Relaxed structures from a DFT study of these cases:
- an O vacancy with added H near the interface of amorphous Al2O3 on amorphous InGa3Zn2O8
- an O vacancy near the interface of amorphous Al2O3 on amorphous InGa3Zn2O8

They can include metastable forms and reference structures, such as a clean host or a free molecule. Learned potentials proposed many of the starting structures, and made any amorphous part.

A periodic cell (Al52Ga30HIn10O157Zn20, charge +3), relaxed in r2SCAN:
270
Lattice="11 0 0 0 11 0 0 0 25.3497" pbc="T T T"
Ga 8.418 3.791 0.153
O 7.829 9.357 0.31
O 0.368 9.883 0.321
In 2.566 3.838 0.377
Zn 7.254 0.268 0.56
Zn 3.674 0.632 0.721
O 5.619 7.134 0.758
Ga 9.619 9.104 0.911
Ga 5.683 5.212 0.968
O 8.994 5.372 1.067
Ga 3.523 7.295 1.075
O 5.862 3.19 1.217
In 0.009 6.165 1.188
O 1.587 7.672 1.256
O 3.756 5.333 1.358
O 9.104 2.694 1.502
Zn 0.041 2.875 1.631
O 3.088 2.299 1.733
O 0.491 0.997 1.76
O 3.402 10.077 1.837
Zn 1.549 9.63 1.915
O 9.089 10.461 2.202
O 6.334 0.419 2.276
O 9.913 7.757 2.292
O 0.805 4.49 2.351
Zn 8.35 6.378 2.595
Ga 6.083 2.168 2.686
O 6.019 5.423 2.889
O 4.014 7.724 2.892
Ga 10.406 0.35 3.095
Zn 8.846 3.515 3.136
Zn 4.252 4.62 3.237
O 7.323 7.901 3.151
In 7.37 9.946 3.39
Ga 2.851 1.99 3.506
Ga 5.704 7.188 3.49
O 0.483 9.809 3.627
Ga 3.973 9.869 3.562
O 4.663 2.707 3.899
Ga 10.699 8.093 3.928
O 9.045 5.156 4.027
O 0.963 6.755 4
O 7.3 2.576 4.053
Ga 1.169 4.868 4.108
O 2.986 0.362 4.244
O 9.99 1.767 4.25
Zn 2.77 7.218 4.388
O 5.561 9.729 4.454
O 1.734 2.966 4.587
O 3.141 5.246 4.742
O 8.531 10.628 5.027
Ga 8.298 1.46 5.234
O 3.138 8.914 5.168
Zn 1.711 10.284 5.166
O 5.42 7.196 5.359
Ga 5.547 2.617 5.565
O 9.983 7.988 5.595
Zn 10.826 2.768 5.739
In 8.167 4.794 5.805
O 0.464 4.691 5.857
O 6.142 4.337 6.039
Zn 4.687 5.689 6.142
Ga 4.882 8.864 6.099
O 6.658 1.292 6.253
O 8.874 2.811 6.493
In 2.384 3.873 6.546
Zn 10.707 6.365 6.563
O 4.063 2.569 6.736
In 8.923 9.405 6.678
O 0.553 10.318 6.658
O 4.617 10.484 7.094
O 8.98 5.862 7.314
O 6.902 9.058 7.275
O 0.918 2.508 7.443
O 1.277 7.095 7.437
H 6.496 4.251 7.522
Ga 6.412 10.87 7.518
Zn 1.381 0.637 7.73
O 3.656 5.195 7.719
Ga 0.771 8.797 7.743
O 4.303 8.041 7.935
O 8.502 0.17 8.078
Ga 4.337 1.834 8.388
In 7.929 2.28 8.421
O 10.024 8.917 8.448
O 6.663 4.173 8.521
Zn 2.79 6.905 8.68
Ga 3.817 9.824 8.713
O 3.015 0.689 8.83
O 6.044 1.263 8.793
O 1.993 9.402 8.941
Ga 4.92 4.701 9.058
Zn 8.959 5.335 9.138
In 6.095 7.936 9.118
Ga 0.214 2.814 9.182
O 9.468 3.4 9.412
O 0.077 0.915 9.574
O 4.255 3.143 9.717
O 1.508 3.972 9.803
O 5.439 9.812 9.764
Ga 9.424 10.98 9.751
O 7.841 7.115 9.851
O 4.961 6.243 9.977
Ga 9.496 7.978 9.955
O 10.31 6.377 10.162
Zn 1.76 0.021 10.311
O 8.142 1.173 10.508
Zn 6.212 0.402 10.659
O 2.352 6.914 10.703
Ga 2.861 3.257 10.916
O 9.642 9.549 10.975
In 0.788 5.451 11.229
O 2.939 9.852 11.279
O 2.239 1.644 11.472
In 9.103 2.654 11.725
Ga 4.191 6.442 11.728
Zn 7.628 6.334 11.782
O 10.908 3.628 12.02
O 3.421 4.653 12.012
Ga 2.153 8.385 11.956
O 5.176 1.142 12.094
O 8.085 4.511 12.078
O 5.892 7.128 12.238
Zn 3.61 0.154 12.55
O 10.193 1.053 12.786
Ga 0.979 1.423 12.853
O 8.362 7.905 12.87
O 0.523 8.317 12.91
Ga 9.751 9.134 12.86
O 3.381 7.528 13.057
O 0.707 5.662 13.298
Ga 6.105 1.929 13.443
Ga 6.608 8.335 13.502
O 1.904 10.959 13.514
O 7.96 2.157 13.59
O 5.932 3.748 13.647
Al 0.135 4.082 13.84
Al 7.775 4.143 13.808
Zn 4.055 4.183 13.763
O 6.496 10.133 13.751
O 1.341 2.769 13.977
Al 0.694 7.098 14.266
O 9.686 10.045 14.44
O 9.489 4.049 14.536
Ga 9.383 0.964 14.59
O 7.46 5.67 14.738
Al 3.71 7.548 14.892
O 4.167 5.746 15.007
O 5.478 1.416 15.14
O 5.748 7.656 15.067
O 3.396 9.353 15.12
Al 2.016 10.482 15.19
O 2.049 6.87 15.316
O 10.295 7.317 15.266
Al 6.438 10.896 15.322
O 3.267 3.467 15.498
Al 5.852 5.829 15.614
Al 8.744 6.529 15.71
O 10.531 1.936 15.824
Al 1.483 2.537 15.786
O 0.798 4.315 15.781
Al 2.494 5.173 15.845
O 8.041 0.41 15.901
O 2.31 0.987 16.033
Al 9.956 9.018 15.953
O 8.276 8.258 16.083
O 0.681 9.666 16.053
Al 4.772 2.753 16.187
Al 9.826 3.597 16.351
O 5.83 4.169 16.464
O 5.758 9.834 16.524
Al 6.619 8.253 16.737
Al 4.097 9.395 16.77
O 8.133 2.898 16.933
O 9.021 5.212 16.89
O 4.076 7.668 16.992
O 6.728 6.412 17.154
Al 7.358 4.448 17.35
Al 8.029 1.243 17.48
O 2.623 5.319 17.587
O 4.36 1.992 17.68
O 1.6 2.605 17.749
O 2.929 10.233 17.656
Al 1.177 9.643 17.794
Al 2.739 1.063 17.921
Al 2.925 6.987 18.149
O 10.266 9.143 18.127
O 10.381 3.498 18.176
O 6.603 0.646 18.332
O 1.475 7.98 18.257
Al 1.289 4.355 18.376
O 9.434 0.847 18.485
O 6.93 8.57 18.463
O 0.971 0.248 18.59
Al 10.992 1.84 18.551
O 0.214 5.744 18.618
Al 7.339 6.868 18.923
Al 9.55 5.074 18.956
Al 10.835 7.456 18.98
O 7.595 4.802 19.07
O 9.083 6.881 19.079
Al 5.209 1.587 19.218
Al 6.472 10.096 19.385
Al 9.547 10.28 19.36
O 3.473 0.964 19.684
O 4.823 9.372 19.66
O 3.569 6.81 19.763
O 6.055 2.934 20.134
O 2.031 4.245 20.061
O 6.074 6.471 20.107
O 8.052 10.087 20.239
O 0.572 1.928 20.259
Al 1.088 0.176 20.487
Al 6.255 4.723 20.515
O 5.805 0.482 20.634
Al 5.009 7.852 20.645
O 2.203 9.757 20.608
O 9.882 4.709 20.682
O 0.265 7.515 20.706
Al 3.878 10.495 20.677
Al 3.059 5.513 20.821
O 10.537 10.356 20.793
Al 1.454 3.036 21.239
O 4.488 4.629 21.41
Al 6.673 1.833 21.464
Al 0.15 5.829 21.544
Al 1.833 8.153 21.536
O 6.333 8.601 21.669
O 8.358 2.315 21.95
O 1.908 6.261 21.919
O 3.694 8.181 21.904
Al 7.728 9.555 21.901
O 7.303 4.866 22.027
Al 8.973 4.159 22.118
O 1.123 0.417 22.299
O 2.814 2.447 22.272
O 0.571 4.003 22.374
O 4.032 10.922 22.499
Al 10.749 10.169 22.602
Al 4.253 3.399 22.657
O 9.221 9.042 22.736
O 9.924 6.002 22.826
O 7.239 0.068 22.891
O 5.729 2.439 22.851
Al 2.607 0.82 23.053
O 0.956 8.834 23.067
Al 6.699 5.762 23.434
Al 8.582 1.349 23.455
O 5.122 6.375 23.498
Al 4.309 7.886 23.497
Al 5.501 10.764 23.501
Al 9.367 7.458 23.558
O 10.077 0.458 23.915
O 9.395 3.675 23.892
Al 0.147 3.975 24.035
O 7.695 7.102 24.073
O 5.457 9.128 24.196
O 4.164 3.479 24.437
O 2.252 0.548 24.732
Al 5.816 2.605 24.747
O 3.011 7.951 24.701
O 7.611 1.941 24.839
O 6.747 4.552 24.808
Al 1.195 8.375 24.799
O 5.3 0.811 24.954
O 1.047 5.151 24.997
O 10.384 7.714 25.006
O 0.668 2.599 25.057
Al 6.655 8.161 25.075
Al 0.52 0.732 25.225

A periodic cell (Al52Ga30HIn10O157Zn20, charge +1), relaxed in r2SCAN:
270
Lattice="11 0 0 0 11 0 0 0 25.3497" pbc="T T T"
Ga 8.393 3.83 0.16
O 7.867 9.362 0.236
O 0.32 9.871 0.274
In 2.566 3.9 0.407
Zn 7.569 0.331 0.678
Zn 3.631 0.665 0.708
O 5.644 7.174 0.762
Ga 9.61 9.065 0.887
Ga 5.589 5.22 0.98
Ga 3.471 7.314 1.038
O 8.958 5.393 1.08
O 5.827 3.194 1.227
O 3.724 5.44 1.201
In 10.975 6.161 1.19
O 1.536 7.683 1.202
O 9.117 2.705 1.458
Zn 0.065 2.852 1.613
O 0.466 0.963 1.71
O 3.018 2.306 1.7
O 3.347 10.102 1.794
Zn 1.507 9.639 1.88
O 9.037 10.509 2.111
O 6.35 0.404 2.202
O 0.778 4.488 2.335
O 9.876 7.754 2.284
Ga 6.087 2.136 2.67
Zn 8.293 6.351 2.651
O 6.029 5.493 2.847
O 3.949 7.782 2.838
Ga 10.378 0.336 3.054
Zn 8.915 3.495 3.134
O 7.301 7.937 3.142
Ga 5.645 7.275 3.396
In 7.327 9.97 3.395
Ga 2.827 2.019 3.478
Ga 3.887 9.871 3.526
O 0.424 9.794 3.581
O 4.666 2.563 3.914
Zn 4.716 4.586 3.874
Ga 10.683 8.069 3.923
O 7.364 2.532 3.96
O 0.984 6.774 3.958
Ga 1.223 4.882 4.08
O 8.963 5.137 4.07
O 2.89 0.37 4.187
O 10.02 1.763 4.167
Zn 2.822 7.19 4.432
O 5.493 9.77 4.399
O 1.721 2.976 4.578
O 3.1 5.229 4.748
O 8.571 10.617 4.963
O 3.072 8.951 5.133
Zn 1.636 10.297 5.131
Ga 8.314 1.444 5.196
O 5.249 7.238 5.251
Ga 5.44 2.489 5.644
O 9.915 7.978 5.571
Zn 10.855 2.769 5.692
O 5.935 4.308 5.653
In 8.02 4.6 5.801
O 0.439 4.716 5.817
Ga 4.84 8.926 6.069
O 6.642 1.227 6.17
O 8.955 2.757 6.388
Zn 4.861 5.837 6.41
In 2.364 3.962 6.543
Zn 10.581 6.339 6.505
O 0.492 10.341 6.63
In 8.864 9.422 6.67
O 3.999 2.592 6.801
O 4.591 10.54 7.067
O 6.813 9.068 7.172
O 8.832 5.763 7.316
O 0.967 2.507 7.424
O 1.138 7.085 7.436
Ga 6.419 10.902 7.537
Zn 1.426 0.618 7.686
O 3.506 5.286 7.743
Ga 0.707 8.807 7.702
H 7.103 5.698 7.933
O 4.196 8.084 7.87
O 6.146 5.891 8.033
O 8.42 0.133 8.075
O 9.971 8.87 8.414
Ga 4.321 1.905 8.466
In 7.749 2.594 8.467
Zn 2.652 6.99 8.719
Ga 3.801 9.862 8.667
O 5.97 1.219 8.824
O 2.994 0.748 8.877
O 1.964 9.457 8.852
In 6.022 7.917 9.031
Ga 4.817 4.958 9.052
Zn 9.173 5.153 9.078
Ga 0.338 2.734 9.185
O 9.651 3.319 9.547
O 0.088 0.858 9.568
Ga 9.369 0.011 9.719
O 4.39 3.307 9.722
O 1.572 3.96 9.838
O 5.376 9.782 9.76
Ga 9.443 7.992 9.948
O 7.745 7.319 9.973
O 4.675 6.424 10.114
O 10.136 6.327 10.251
Zn 1.709 10.985 10.304
Zn 6.225 0.349 10.642
O 8.122 1.108 10.592
O 1.996 6.976 10.641
Ga 2.952 3.312 10.927
O 9.719 9.56 10.963
In 0.705 5.415 11.234
O 2.866 9.837 11.281
O 2.31 1.69 11.475
In 9.13 2.631 11.698
Zn 7.772 6.332 11.74
Ga 4.349 6.394 11.92
Ga 2.112 8.329 11.913
O 5.204 1.105 12.108
O 10.948 3.59 12.092
O 8.139 4.491 12.117
O 3.457 4.67 12.091
O 6.026 6.952 12.434
Zn 3.592 0.164 12.49
O 10.233 1.059 12.811
Ga 1.01 1.498 12.828
Ga 9.8 9.174 12.839
O 8.459 7.887 12.925
O 3.405 7.538 13.031
O 0.554 8.362 12.995
O 0.654 5.682 13.323
Ga 6.141 1.896 13.442
O 1.92 0.023 13.515
O 7.99 2.142 13.626
Ga 6.718 8.283 13.566
O 5.955 3.715 13.674
Zn 4.07 4.114 13.809
Al 7.8 4.126 13.826
O 6.546 10.082 13.787
Al 0.148 4.09 13.877
O 1.371 2.79 14.022
Al 0.686 7.109 14.296
O 9.684 10.05 14.45
Ga 9.405 0.964 14.592
O 9.507 4.047 14.586
O 7.48 5.643 14.786
Al 3.72 7.549 14.88
O 4.18 5.739 15.005
O 5.757 7.646 15.107
O 3.391 9.348 15.124
O 5.505 1.395 15.153
Al 2.016 10.491 15.165
O 2.069 6.862 15.311
O 10.318 7.31 15.345
Al 6.463 10.873 15.336
O 3.291 3.456 15.537
Al 5.861 5.819 15.625
Al 8.761 6.519 15.739
Al 1.494 2.531 15.813
O 0.824 4.319 15.826
O 8.06 0.398 15.925
O 10.546 1.933 15.86
Al 2.515 5.171 15.855
Al 9.951 9.025 15.958
O 0.686 9.676 16.048
O 2.317 0.976 16.052
O 8.266 8.249 16.086
Al 4.798 2.728 16.199
Al 9.824 3.585 16.375
O 5.829 4.159 16.486
O 5.759 9.829 16.543
Al 6.61 8.24 16.753
Al 4.095 9.393 16.77
O 9.025 5.206 16.931
O 8.131 2.896 16.955
O 4.078 7.669 17.009
O 6.725 6.397 17.181
Al 7.354 4.448 17.368
Al 8.028 1.238 17.491
O 2.634 5.322 17.599
O 4.367 1.974 17.689
O 2.935 10.224 17.672
O 1.611 2.6 17.765
Al 1.182 9.646 17.782
Al 2.744 1.052 17.928
O 10.256 9.145 18.115
O 10.391 3.495 18.186
Al 2.919 6.992 18.153
O 1.466 7.981 18.246
O 6.605 0.64 18.341
Al 1.281 4.357 18.363
O 9.437 0.85 18.492
Al 10.997 1.835 18.547
O 6.929 8.559 18.477
O 0.969 0.244 18.585
O 0.208 5.749 18.601
Al 7.331 6.857 18.941
Al 9.547 5.075 18.951
Al 10.829 7.457 18.968
O 7.59 4.797 19.089
O 9.077 6.883 19.087
Al 5.206 1.576 19.227
Al 6.463 10.085 19.395
Al 9.543 10.28 19.354
O 4.807 9.368 19.647
O 3.462 0.959 19.692
O 3.547 6.814 19.772
O 6.045 2.923 20.138
O 2.006 4.253 20.063
O 6.047 6.456 20.1
O 8.05 10.106 20.236
O 0.567 1.923 20.256
Al 1.088 0.173 20.481
Al 6.236 4.712 20.526
O 5.789 0.472 20.629
Al 4.997 7.849 20.638
O 2.196 9.752 20.597
O 9.88 4.703 20.669
O 0.267 7.508 20.69
Al 3.874 10.487 20.682
Al 3.044 5.511 20.826
O 10.537 10.348 20.778
Al 1.437 3.037 21.239
O 4.468 4.619 21.403
Al 6.661 1.818 21.478
Al 0.142 5.825 21.537
Al 1.825 8.155 21.529
O 6.342 8.599 21.617
O 8.345 2.336 21.94
O 1.897 6.264 21.926
O 3.688 8.197 21.893
Al 7.709 9.575 21.897
O 7.28 4.878 22.031
Al 8.959 4.197 22.12
O 1.114 0.414 22.286
O 2.799 2.445 22.262
O 0.554 4.008 22.372
O 4.026 10.923 22.493
Al 10.731 10.172 22.589
Al 4.237 3.396 22.664
O 9.201 9.049 22.717
O 5.72 2.453 22.848
O 9.876 6.009 22.779
O 7.211 0.101 22.859
Al 2.597 0.817 23.05
O 0.93 8.831 23.04
Al 8.562 1.375 23.443
Al 6.665 5.76 23.448
O 5.095 6.392 23.47
Al 9.334 7.46 23.535
Al 4.302 7.912 23.492
Al 5.483 10.803 23.538
O 10.049 0.467 23.882
O 9.369 3.694 23.888
Al 0.131 3.948 24.037
O 7.669 7.105 24.048
O 5.469 9.142 24.164
O 4.136 3.489 24.429
O 2.215 0.511 24.708
O 2.99 8.006 24.67
O 7.595 1.93 24.841
Al 5.781 2.602 24.77
O 6.712 4.556 24.816
Al 1.166 8.373 24.775
O 5.207 0.864 24.926
O 0.652 2.575 25.027
O 0.999 5.144 24.988
O 10.364 7.687 24.972
Al 6.659 8.183 25.07
Al 0.498 0.723 25.198

A periodic cell (Al52Ga30HIn10O157Zn20, charge +1), relaxed in r2SCAN:
270
Lattice="11 0 0 0 11 0 0 0 25.3497" pbc="T T T"
Ga 8.36 3.872 0.22
O 7.859 9.366 0.236
O 0.287 9.899 0.289
In 2.518 3.895 0.425
Zn 7.535 0.313 0.688
Zn 3.609 0.664 0.673
O 5.615 7.195 0.769
Ga 9.586 9.082 0.919
Ga 5.544 5.226 0.953
Ga 3.44 7.332 1.012
O 5.796 3.175 1.212
O 8.951 5.431 1.152
O 3.687 5.457 1.175
In 10.973 6.18 1.219
O 1.515 7.714 1.204
O 8.979 2.785 1.607
O 2.996 2.282 1.674
Zn 10.925 2.871 1.67
O 3.307 10.101 1.748
O 0.382 0.992 1.752
Zn 1.459 9.686 1.892
O 8.992 10.535 2.144
O 6.273 0.329 2.18
O 0.782 4.466 2.317
O 9.866 7.779 2.319
Ga 6.029 2.07 2.618
Zn 8.305 6.375 2.749
O 6.011 5.48 2.799
O 3.93 7.807 2.804
Ga 10.31 0.371 3.124
O 7.272 7.965 3.132
Zn 8.682 3.627 3.262
Ga 5.628 7.258 3.318
Ga 2.809 1.983 3.446
Ga 3.868 9.854 3.467
In 7.295 9.985 3.452
O 0.392 9.826 3.598
O 4.636 2.516 3.869
Zn 4.749 4.546 3.864
O 0.954 6.723 3.908
Ga 10.71 8.075 3.94
O 7.255 2.413 3.974
Ga 1.262 4.817 4.059
O 2.874 0.331 4.157
O 10 1.81 4.275
O 8.745 5.196 4.28
Zn 2.799 7.133 4.343
O 5.434 9.776 4.42
O 1.741 2.933 4.568
O 3.111 5.197 4.688
O 8.611 10.642 4.966
O 2.978 8.898 5.077
Zn 1.609 10.312 5.131
Ga 8.313 1.481 5.225
O 5.215 7.212 5.179
Ga 5.505 2.431 5.552
O 5.9 4.254 5.592
O 10.054 8.017 5.632
Zn 10.732 2.886 5.803
O 0.52 4.696 5.806
Ga 4.661 8.839 5.988
O 6.671 1.167 6.208
In 7.84 4.886 6.158
Zn 4.856 5.834 6.389
O 8.798 2.851 6.475
In 2.435 3.853 6.494
Zn 10.752 6.339 6.518
In 9.101 9.536 6.702
O 0.581 10.323 6.714
O 4.069 2.465 6.754
O 4.581 10.407 7.049
O 7.099 9.084 7.268
O 0.949 2.492 7.437
O 9.166 5.754 7.417
Ga 6.369 10.766 7.439
O 1.29 7.08 7.473
Zn 1.526 0.643 7.719
O 3.569 5.146 7.725
O 6.32 5.778 7.777
O 4.282 7.981 7.8
Ga 0.844 8.783 7.785
O 8.774 0.255 8.06
Ga 4.45 1.842 8.432
In 8.007 2.22 8.462
O 10.114 8.945 8.529
H 6.962 3.665 8.722
Zn 2.818 6.816 8.691
Ga 3.909 9.714 8.716
O 6.092 1.078 8.774
In 6.234 7.713 8.834
O 3.118 0.703 8.869
Ga 5.111 4.845 8.875
O 2.079 9.415 8.952
Ga 0.352 2.769 9.209
Zn 9.189 5.284 9.228
O 9.623 3.337 9.5
O 0.225 0.898 9.673
O 4.516 3.252 9.654
O 5.529 9.599 9.697
O 1.642 3.938 9.823
Ga 9.574 10.942 9.754
O 7.942 7.107 9.919
O 4.912 6.276 9.995
Ga 9.578 7.954 10
Zn 1.891 0.023 10.329
O 10.425 6.372 10.278
O 8.227 1.066 10.53
Zn 6.296 0.2 10.609
O 2.36 6.923 10.726
Ga 3.082 3.284 10.842
O 9.75 9.526 11.027
In 0.926 5.394 11.271
O 3.017 9.836 11.316
O 2.43 1.702 11.499
In 9.175 2.614 11.692
Ga 4.277 6.441 11.734
Zn 7.707 6.31 11.759
O 5.303 1.058 12.043
O 3.465 4.662 12.03
Ga 2.204 8.37 11.967
O 10.997 3.582 12.056
O 8.169 4.476 12.086
O 5.975 6.997 12.351
Zn 3.68 0.179 12.543
O 10.28 1.061 12.81
Ga 1.063 1.505 12.797
O 8.444 7.865 12.928
Ga 9.814 9.12 12.882
O 0.601 8.336 12.98
O 3.449 7.518 13.062
O 0.728 5.657 13.337
Ga 6.175 1.889 13.398
O 1.964 0.02 13.498
Ga 6.68 8.278 13.518
O 8.022 2.134 13.596
O 5.978 3.705 13.633
Al 7.823 4.116 13.8
Zn 4.104 4.169 13.763
O 6.547 10.078 13.759
Al 0.168 4.074 13.856
O 1.377 2.777 14.021
Al 0.733 7.095 14.299
O 9.711 10.04 14.461
Ga 9.44 0.958 14.586
O 9.529 4.041 14.562
O 7.495 5.638 14.753
Al 3.751 7.537 14.886
O 4.201 5.729 15.018
O 5.512 1.39 15.105
O 5.776 7.638 15.091
O 3.413 9.345 15.121
Al 2.039 10.489 15.156
O 2.095 6.858 15.335
O 10.338 7.309 15.312
Al 6.475 10.871 15.308
O 3.307 3.455 15.507
Al 5.885 5.81 15.611
Al 8.778 6.517 15.708
Al 1.51 2.528 15.807
O 0.834 4.31 15.83
O 8.067 0.405 15.9
O 10.561 1.927 15.862
Al 2.538 5.157 15.857
O 2.334 0.974 16.043
Al 9.977 9.015 15.975
O 0.714 9.67 16.04
O 8.292 8.238 16.087
Al 4.812 2.724 16.164
Al 9.85 3.591 16.364
O 5.858 4.145 16.457
O 5.779 9.829 16.521
Al 6.629 8.237 16.736
Al 4.116 9.395 16.767
O 8.155 2.895 16.945
O 9.038 5.207 16.906
O 4.099 7.671 17.01
O 6.735 6.392 17.164
Al 7.373 4.444 17.354
Al 8.04 1.236 17.472
O 2.646 5.312 17.603
O 4.389 1.975 17.663
O 2.957 10.229 17.669
O 1.625 2.598 17.759
Al 1.208 9.649 17.775
Al 2.762 1.059 17.919
Al 2.93 6.989 18.145
O 10.262 9.145 18.09
O 10.404 3.498 18.183
O 1.478 7.983 18.239
O 6.616 0.642 18.33
Al 1.283 4.355 18.362
O 9.444 0.842 18.476
Al 0.004 1.832 18.532
O 6.928 8.559 18.463
O 0.979 0.243 18.577
O 0.212 5.752 18.592
Al 9.552 5.08 18.949
Al 7.335 6.856 18.927
Al 10.837 7.459 18.957
O 7.599 4.803 19.075
O 9.082 6.889 19.074
Al 5.221 1.587 19.214
Al 9.541 10.274 19.341
Al 6.466 10.088 19.381
O 4.812 9.376 19.648
O 3.48 0.973 19.674
O 3.545 6.814 19.77
O 6.051 2.936 20.133
O 1.982 4.258 20.074
O 6.049 6.461 20.089
O 0.56 1.925 20.244
O 8.048 10.097 20.227
Al 1.077 0.175 20.474
Al 6.235 4.722 20.527
O 5.798 0.485 20.624
Al 4.993 7.851 20.633
O 2.197 9.765 20.593
O 9.871 4.72 20.672
O 0.268 7.521 20.679
Al 3.874 10.503 20.672
Al 3.031 5.515 20.826
O 10.531 10.343 20.767
Al 1.4 3.044 21.251
O 4.46 4.627 21.403
Al 6.657 1.837 21.482
Al 0.126 5.847 21.534
Al 1.817 8.167 21.531
O 6.332 8.598 21.623
O 1.881 6.264 21.928
O 3.679 8.195 21.889
Al 7.699 9.578 21.891
O 8.339 2.353 21.97
O 7.274 4.892 22.034
Al 8.961 4.221 22.143
O 1.095 0.425 22.273
O 2.776 2.462 22.263
O 0.495 3.99 22.393
O 4.007 10.937 22.486
Al 10.717 10.188 22.587
Al 4.217 3.41 22.67
O 9.189 9.063 22.719
O 5.708 2.471 22.849
O 9.864 6.039 22.774
O 7.197 0.104 22.857
Al 2.573 0.831 23.045
O 0.912 8.845 23.041
Al 8.534 1.366 23.459
Al 6.656 5.77 23.453
O 5.082 6.394 23.483
Al 9.321 7.48 23.549
Al 4.288 7.914 23.49
Al 5.468 10.801 23.525
O 10.034 0.48 23.883
O 9.325 3.764 23.942
Al 0.09 3.974 24.068
O 7.657 7.113 24.059
O 5.454 9.146 24.161
O 4.109 3.494 24.435
O 2.164 0.552 24.702
O 2.962 8.02 24.653
Al 5.761 2.599 24.768
O 6.694 4.576 24.834
Al 1.137 8.395 24.781
O 5.188 0.863 24.907
O 7.589 1.924 24.867
O 0.979 5.171 24.993
O 10.344 7.707 24.99
O 0.568 2.603 25.082
Al 6.644 8.192 25.078
Al 0.454 0.753 25.225
